Relaxed structures from a DFT study of interstitial Ti at the Lomer edge dislocation in Si (Fd-3m)

They can include metastable forms and reference structures, such as a clean host or a free molecule. Learned potentials proposed many of the starting structures, and made any amorphous part.

The defect in the dipole's cell (Si560Ti, net moment 2 μB), relaxed in r2SCAN:
561
Lattice="19.118 -19.3038 -1.9265 19.1181 19.3038 1.9234 0 0 15.3992" pbc="T T T"
Si 27.367 -6.114 -0.074
Si 19.197 -17.249 -0.002
Si 21.215 -15.868 -0.002
Si 17.39 -15.84 -0.002
Si 15.893 -11.68 -0.001
Si 19.629 -11.739 -0.002
Si 23.468 -11.738 -0.002
Si 12.125 -11.556 -0.001
Si 25.451 -10.378 -0.001
Si 10.193 -10.291 -0.001
Si 14.049 -10.293 -0.001
Si 17.783 -10.319 -0.001
Si 21.554 -10.347 -0.003
Si 8.275 -6.472 -0.001
Si 12.117 -6.471 -0.001
Si 15.829 -6.308 -0.001
Si 19.532 -6.194 -0.002
Si 23.392 -6.169 0.005
Si 31.292 -6.054 -0.002
Si 10.196 -5.238 -0.001
Si 6.492 -5.023 -0.001
Si 13.9 -5.022 -0.001
Si 17.581 -4.813 -0.002
Si 21.395 -4.804 -0.005
Si 25.26 -4.716 -0.023
Si 33.343 -4.744 -0.007
Si 29.36 -4.576 -0.032
Si 9.006 -1.245 -0.001
Si 11.388 -1.244 -0.001
Si 5.412 -0.766 0
Si 14.98 -0.763 -0.002
Si 1.541 -0.71 0
Si 18.847 -0.707 -0.003
Si 22.704 -0.652 -0.018
Si 35.904 -0.666 -0.004
Si 26.636 -0.543 -0.014
Si 31.964 -0.531 -0.015
Si 18.85 -18.593 1.924
Si 17.579 -14.484 1.923
Si 21.394 -14.498 1.923
Si 19.532 -13.107 1.923
Si 23.396 -13.141 1.923
Si 15.824 -12.993 1.924
Si 10.195 -9.011 1.924
Si 14.051 -9.008 1.924
Si 17.785 -8.983 1.924
Si 21.553 -8.957 1.923
Si 25.445 -8.943 1.922
Si 29.339 -8.944 1.922
Si 8.263 -7.747 1.924
Si 12.127 -7.746 1.924
Si 15.896 -7.621 1.924
Si 19.63 -7.561 1.923
Si 23.475 -7.574 1.923
Si 27.401 -7.547 1.923
Ti 27.296 -4.634 1.923
Si 10.197 -3.992 1.924
Si 6.586 -3.722 1.924
Si 13.809 -3.72 1.924
Si 17.391 -3.458 1.923
Si 21.204 -3.443 1.923
Si 33.478 -3.355 1.923
Si 25.075 -3.288 1.923
Si 29.37 -3.083 1.923
Si 8.508 -2.478 1.924
Si 11.885 -2.478 1.924
Si 4.989 -2.099 1.925
Si 15.405 -2.096 1.923
Si 19.197 -2.048 1.923
Si 23.006 -1.982 1.923
Si 35.576 -2.019 1.922
Si 27.058 -1.853 1.923
Si 31.616 -1.872 1.922
Si 7.941 1.893 1.924
Si 12.451 1.894 1.924
Si 3.938 2.02 1.925
Si 16.448 2.023 1.923
Si 20.298 2.062 1.923
Si 24.091 2.107 1.923
Si 34.52 2.104 1.922
Si 27.614 2.478 1.922
Si 30.995 2.477 1.923
Si 10.197 3.108 1.924
Si 6.046 3.34 1.924
Si 14.345 3.342 1.924
Si 18.285 3.442 1.923
Si 22.108 3.467 1.923
Si 25.693 3.724 1.923
Si 32.918 3.722 1.922
Si 29.305 3.991 1.923
Si 8.262 7.478 1.925
Si 12.138 7.473 1.922
Si 16.037 7.568 1.923
Si 19.877 7.565 1.923
Si 23.61 7.625 1.923
Si 27.379 7.748 1.923
Si 10.204 8.915 1.923
Si 14.06 8.93 1.923
Si 17.954 8.957 1.923
Si 21.722 8.986 1.923
Si 25.455 9.011 1.923
Si 23.682 12.994 1.923
Si 16.116 13.133 1.923
Si 19.978 13.109 1.923
Si 18.115 14.497 1.923
Si 21.93 14.488 1.923
Si 19.198 -17.249 3.849
Si 21.216 -15.868 3.848
Si 17.39 -15.84 3.849
Si 15.893 -11.68 3.849
Si 19.629 -11.739 3.848
Si 23.468 -11.738 3.847
Si 12.125 -11.556 3.848
Si 25.451 -10.378 3.846
Si 10.193 -10.291 3.849
Si 14.049 -10.293 3.848
Si 17.783 -10.319 3.848
Si 21.554 -10.347 3.848
Si 8.275 -6.472 3.849
Si 12.117 -6.471 3.849
Si 15.828 -6.308 3.849
Si 19.532 -6.194 3.848
Si 23.392 -6.169 3.841
Si 31.292 -6.054 3.847
Si 10.196 -5.238 3.849
Si 6.492 -5.023 3.849
Si 13.9 -5.021 3.849
Si 17.581 -4.813 3.849
Si 9.006 -1.245 3.849
Si 11.388 -1.244 3.849
Si 5.413 -0.766 3.85
Si 14.98 -0.763 3.849
Si 1.541 -0.71 3.85
Si 35.904 -0.666 3.848
Si 7.548 0.543 3.849
Si 12.845 0.545 3.849
Si 3.605 0.667 3.85
Si 16.785 0.673 3.849
Si 34.102 0.773 3.848
Si 28.107 1.242 3.847
Si 30.492 1.245 3.847
Si 10.197 4.568 3.849
Si 6.171 4.738 3.849
Si 14.22 4.739 3.849
Si 18.107 4.811 3.849
Si 21.921 4.821 3.849
Si 25.603 5.025 3.848
Si 33.013 5.024 3.847
Si 29.308 5.239 3.847
Si 8.236 6.03 3.849
Si 12.16 6.03 3.849
Si 16.108 6.169 3.849
Si 19.971 6.2 3.849
Si 23.675 6.312 3.848
Si 27.388 6.473 3.847
Si 31.23 6.473 3.847
Si 17.957 10.347 3.849
Si 21.724 10.321 3.848
Si 25.457 10.295 3.848
Si 14.065 10.362 3.849
Si 16.04 11.733 3.849
Si 19.879 11.742 3.848
Si 23.613 11.682 3.848
Si 12.145 11.809 3.849
Si 22.12 15.843 3.848
Si 18.296 15.866 3.849
Si 20.312 17.251 3.848
Si 27.367 -6.114 3.92
Si 21.395 -4.804 3.851
Si 25.26 -4.716 3.868
Si 33.343 -4.744 3.852
Si 29.361 -4.577 3.878
Si 18.847 -0.707 3.85
Si 22.704 -0.652 3.864
Si 26.637 -0.542 3.86
Si 31.965 -0.531 3.86
Si 20.645 0.726 3.852
Si 24.511 0.781 3.853
Si 18.849 -18.593 5.773
Si 17.579 -14.484 5.774
Si 21.394 -14.498 5.773
Si 19.532 -13.106 5.773
Si 23.397 -13.14 5.773
Si 15.824 -12.993 5.773
Si 10.195 -9.011 5.774
Si 14.05 -9.009 5.774
Si 17.783 -8.983 5.774
Si 21.552 -8.954 5.772
Si 25.433 -8.95 5.774
Si 29.329 -8.941 5.774
Si 8.262 -7.747 5.774
Si 12.127 -7.746 5.774
Si 15.894 -7.621 5.774
Si 19.628 -7.561 5.774
Si 23.47 -7.566 5.773
Si 27.375 -7.526 5.829
Si 10.197 -3.992 5.774
Si 6.585 -3.722 5.774
Si 13.809 -3.72 5.774
Si 17.393 -3.457 5.774
Si 21.216 -3.432 5.774
Si 25.158 -3.317 5.781
Si 33.464 -3.341 5.774
Si 29.313 -3.093 5.776
Si 8.508 -2.478 5.774
Si 11.885 -2.478 5.774
Si 4.988 -2.099 5.775
Si 15.406 -2.096 5.774
Si 19.202 -2.05 5.774
Si 23.052 -2.012 5.782
Si 35.57 -2.02 5.773
Si 27.059 -1.889 5.776
Si 31.573 -1.889 5.778
Si 7.942 1.893 5.774
Si 12.451 1.894 5.774
Si 3.939 2.02 5.775
Si 16.448 2.024 5.775
Si 20.295 2.065 5.777
Si 24.089 2.108 5.778
Si 34.521 2.105 5.774
Si 27.614 2.479 5.772
Si 30.995 2.478 5.772
Si 10.197 3.108 5.774
Si 6.046 3.34 5.774
Si 14.345 3.343 5.775
Si 18.284 3.444 5.776
Si 22.106 3.468 5.777
Si 25.693 3.725 5.773
Si 32.918 3.723 5.771
Si 29.305 3.992 5.771
Si 8.262 7.478 5.773
Si 12.137 7.473 5.776
Si 16.037 7.569 5.775
Si 19.876 7.566 5.774
Si 23.61 7.625 5.773
Si 27.379 7.748 5.772
Si 10.203 8.915 5.775
Si 14.059 8.93 5.775
Si 17.953 8.958 5.774
Si 21.721 8.986 5.773
Si 25.455 9.011 5.773
Si 23.682 12.994 5.773
Si 16.116 13.133 5.775
Si 19.978 13.109 5.774
Si 18.115 14.497 5.774
Si 21.93 14.488 5.773
Si 19.198 -17.25 7.698
Si 21.215 -15.869 7.697
Si 17.39 -15.84 7.698
Si 15.892 -11.68 7.699
Si 19.629 -11.738 7.698
Si 23.467 -11.737 7.699
Si 12.124 -11.557 7.699
Si 25.449 -10.377 7.703
Si 10.193 -10.291 7.699
Si 14.049 -10.293 7.698
Si 17.782 -10.319 7.698
Si 21.553 -10.345 7.697
Si 8.275 -6.472 7.699
Si 12.117 -6.471 7.699
Si 15.828 -6.308 7.698
Si 19.532 -6.193 7.698
Si 23.396 -6.164 7.697
Si 27.348 -6.019 7.709
Si 31.276 -6.034 7.697
Si 10.195 -5.238 7.699
Si 6.492 -5.023 7.699
Si 13.9 -5.022 7.699
Si 17.581 -4.813 7.698
Si 21.395 -4.802 7.698
Si 25.282 -4.73 7.698
Si 33.338 -4.739 7.698
Si 29.317 -4.565 7.698
Si 9.006 -1.245 7.699
Si 11.388 -1.244 7.699
Si 5.412 -0.766 7.699
Si 14.981 -0.763 7.699
Si 1.541 -0.71 7.7
Si 18.849 -0.707 7.698
Si 22.71 -0.659 7.701
Si 35.903 -0.665 7.697
Si 26.655 -0.539 7.698
Si 31.963 -0.536 7.7
Si 7.548 0.543 7.699
Si 12.846 0.545 7.699
Si 3.605 0.667 7.699
Si 16.787 0.672 7.699
Si 20.651 0.722 7.7
Si 24.519 0.773 7.699
Si 34.098 0.77 7.698
Si 28.115 1.248 7.697
Si 30.498 1.247 7.698
Si 10.197 4.569 7.699
Si 6.171 4.738 7.699
Si 14.22 4.738 7.701
Si 18.105 4.813 7.7
Si 21.919 4.823 7.7
Si 25.603 5.026 7.698
Si 33.013 5.024 7.697
Si 29.308 5.239 7.696
Si 8.235 6.032 7.699
Si 12.16 6.03 7.701
Si 16.108 6.17 7.7
Si 19.969 6.201 7.699
Si 23.675 6.313 7.698
Si 27.388 6.474 7.697
Si 31.23 6.473 7.696
Si 17.955 10.348 7.699
Si 21.723 10.322 7.698
Si 25.457 10.295 7.698
Si 14.062 10.364 7.701
Si 16.038 11.733 7.7
Si 19.879 11.742 7.699
Si 23.613 11.682 7.698
Si 12.14 11.815 7.704
Si 22.119 15.844 7.698
Si 18.293 15.868 7.699
Si 20.31 17.251 7.698
Si 18.849 -18.593 9.623
Si 17.579 -14.483 9.622
Si 21.393 -14.499 9.623
Si 19.532 -13.106 9.622
Si 23.395 -13.141 9.622
Si 15.824 -12.993 9.624
Si 10.195 -9.011 9.624
Si 14.05 -9.009 9.623
Si 17.784 -8.983 9.623
Si 21.552 -8.954 9.622
Si 25.448 -8.933 9.622
Si 29.316 -8.926 9.622
Si 8.262 -7.747 9.624
Si 12.127 -7.746 9.624
Si 15.894 -7.621 9.623
Si 19.628 -7.561 9.623
Si 23.47 -7.567 9.622
Si 27.378 -7.484 9.623
Si 10.196 -3.992 9.624
Si 6.585 -3.722 9.624
Si 13.809 -3.72 9.623
Si 17.392 -3.457 9.623
Si 21.215 -3.431 9.622
Si 25.155 -3.33 9.622
Si 33.462 -3.339 9.622
Si 29.311 -3.1 9.622
Si 8.508 -2.478 9.623
Si 11.885 -2.478 9.624
Si 4.988 -2.099 9.624
Si 15.406 -2.097 9.623
Si 19.201 -2.05 9.623
Si 23.052 -2.013 9.623
Si 35.569 -2.019 9.622
Si 27.053 -1.889 9.622
Si 31.569 -1.89 9.622
Si 7.941 1.893 9.624
Si 12.451 1.894 9.624
Si 3.939 2.02 9.624
Si 16.449 2.023 9.624
Si 20.296 2.063 9.623
Si 24.092 2.105 9.623
Si 34.521 2.104 9.622
Si 27.617 2.481 9.622
Si 30.997 2.48 9.623
Si 10.197 3.107 9.624
Si 6.046 3.34 9.624
Si 14.346 3.341 9.624
Si 18.285 3.443 9.623
Si 22.108 3.466 9.623
Si 25.694 3.724 9.622
Si 32.92 3.723 9.622
Si 29.307 3.994 9.622
Si 8.26 7.478 9.624
Si 12.135 7.478 9.625
Si 16.036 7.57 9.625
Si 19.874 7.567 9.623
Si 23.61 7.625 9.623
Si 27.379 7.748 9.622
Si 10.198 8.919 9.629
Si 14.058 8.932 9.626
Si 17.952 8.959 9.624
Si 21.721 8.986 9.623
Si 25.455 9.011 9.623
Si 23.682 12.995 9.623
Si 16.111 13.137 9.624
Si 19.976 13.109 9.623
Si 18.112 14.498 9.624
Si 21.929 14.488 9.623
Si 19.197 -17.25 11.548
Si 21.215 -15.869 11.548
Si 17.39 -15.839 11.547
Si 15.893 -11.68 11.548
Si 19.628 -11.739 11.548
Si 23.467 -11.738 11.546
Si 12.125 -11.556 11.549
Si 25.449 -10.377 11.541
Si 10.193 -10.291 11.549
Si 14.049 -10.293 11.548
Si 17.783 -10.319 11.548
Si 21.553 -10.345 11.547
Si 8.275 -6.472 11.549
Si 12.117 -6.471 11.548
Si 15.829 -6.308 11.548
Si 19.532 -6.193 11.547
Si 23.396 -6.163 11.547
Si 27.348 -6.019 11.536
Si 31.276 -6.034 11.547
Si 10.195 -5.238 11.549
Si 6.492 -5.023 11.549
Si 13.9 -5.022 11.548
Si 17.581 -4.813 11.547
Si 21.395 -4.802 11.547
Si 25.282 -4.73 11.547
Si 33.338 -4.739 11.546
Si 29.316 -4.565 11.547
Si 9.006 -1.245 11.548
Si 11.388 -1.244 11.549
Si 5.412 -0.766 11.549
Si 14.981 -0.763 11.548
Si 1.541 -0.71 11.549
Si 18.849 -0.708 11.548
Si 22.71 -0.659 11.544
Si 35.903 -0.665 11.546
Si 26.655 -0.539 11.546
Si 31.963 -0.536 11.544
Si 7.548 0.543 11.549
Si 12.846 0.545 11.548
Si 3.605 0.667 11.549
Si 16.788 0.671 11.547
Si 20.651 0.722 11.545
Si 24.519 0.773 11.546
Si 34.098 0.77 11.545
Si 28.115 1.248 11.546
Si 30.498 1.247 11.547
Si 10.196 4.568 11.549
Si 6.171 4.738 11.549
Si 14.219 4.739 11.548
Si 18.106 4.811 11.547
Si 21.919 4.823 11.546
Si 25.603 5.026 11.547
Si 33.013 5.024 11.547
Si 29.308 5.239 11.548
Si 8.235 6.03 11.549
Si 12.159 6.031 11.548
Si 16.109 6.168 11.548
Si 19.969 6.201 11.547
Si 23.675 6.313 11.547
Si 27.387 6.474 11.547
Si 31.23 6.473 11.547
Si 17.954 10.349 11.549
Si 21.723 10.322 11.548
Si 25.456 10.295 11.548
Si 14.058 10.37 11.549
Si 16.037 11.735 11.549
Si 19.878 11.742 11.548
Si 23.613 11.682 11.547
Si 12.133 11.822 11.549
Si 22.118 15.844 11.548
Si 18.292 15.869 11.548
Si 20.309 17.251 11.548
Si 27.375 -7.527 13.416
Si 18.85 -18.593 13.473
Si 17.579 -14.484 13.472
Si 21.394 -14.498 13.472
Si 19.532 -13.107 13.472
Si 23.397 -13.14 13.471
Si 15.824 -12.993 13.473
Si 10.195 -9.011 13.474
Si 14.051 -9.008 13.473
Si 17.783 -8.983 13.473
Si 21.552 -8.954 13.473
Si 25.433 -8.95 13.471
Si 29.329 -8.941 13.471
Si 8.262 -7.747 13.474
Si 12.127 -7.746 13.473
Si 15.895 -7.621 13.473
Si 19.628 -7.561 13.472
Si 23.47 -7.566 13.472
Si 10.197 -3.992 13.473
Si 6.586 -3.722 13.474
Si 13.809 -3.72 13.473
Si 17.393 -3.457 13.472
Si 21.216 -3.432 13.471
Si 25.158 -3.317 13.463
Si 33.464 -3.341 13.47
Si 29.313 -3.093 13.468
Si 8.508 -2.478 13.473
Si 11.886 -2.478 13.474
Si 4.988 -2.099 13.474
Si 15.406 -2.096 13.472
Si 19.202 -2.051 13.472
Si 23.052 -2.012 13.463
Si 35.57 -2.02 13.471
Si 27.059 -1.889 13.469
Si 31.573 -1.889 13.466
Si 7.941 1.893 13.473
Si 12.451 1.894 13.473
Si 3.938 2.02 13.474
Si 16.448 2.023 13.471
Si 20.295 2.064 13.469
Si 24.088 2.108 13.467
Si 34.521 2.105 13.469
Si 27.614 2.479 13.472
Si 30.995 2.479 13.473
Si 10.197 3.107 13.474
Si 6.046 3.34 13.473
Si 14.346 3.341 13.472
Si 18.285 3.443 13.471
Si 22.106 3.468 13.469
Si 25.693 3.724 13.471
Si 32.918 3.722 13.473
Si 29.305 3.992 13.473
Si 8.259 7.478 13.473
Si 12.135 7.477 13.472
Si 16.036 7.569 13.472
Si 19.876 7.566 13.472
Si 23.61 7.625 13.472
Si 27.379 7.748 13.472
Si 10.199 8.919 13.469
Si 14.059 8.931 13.471
Si 17.953 8.958 13.473
Si 21.721 8.986 13.472
Si 25.454 9.011 13.472
Si 23.682 12.995 13.472
Si 16.111 13.137 13.473
Si 19.976 13.109 13.473
Si 18.112 14.498 13.473
Si 21.929 14.488 13.473
Si 7.548 0.543 15.399
Si 12.846 0.545 15.398
Si 3.605 0.667 15.399
Si 16.785 0.673 15.396
Si 20.645 0.726 15.393
Si 24.511 0.781 15.392
Si 34.102 0.773 15.395
Si 28.107 1.241 15.397
Si 30.492 1.245 15.398
Si 10.197 4.569 15.398
Si 6.171 4.738 15.398
Si 14.22 4.738 15.396
Si 18.108 4.81 15.397
Si 21.921 4.821 15.396
Si 25.603 5.025 15.397
Si 33.013 5.024 15.397
Si 29.308 5.239 15.398
Si 8.235 6.032 15.399
Si 12.161 6.029 15.396
Si 16.109 6.169 15.397
Si 19.971 6.199 15.397
Si 23.675 6.312 15.397
Si 27.387 6.473 15.397
Si 31.23 6.473 15.397
Si 17.956 10.348 15.398
Si 21.723 10.321 15.397
Si 25.456 10.295 15.397
Si 14.062 10.364 15.396
Si 16.038 11.733 15.397
Si 19.879 11.742 15.398
Si 23.613 11.682 15.397
Si 12.14 11.815 15.394
Si 22.119 15.844 15.398
Si 18.293 15.868 15.398
Si 20.31 17.251 15.398
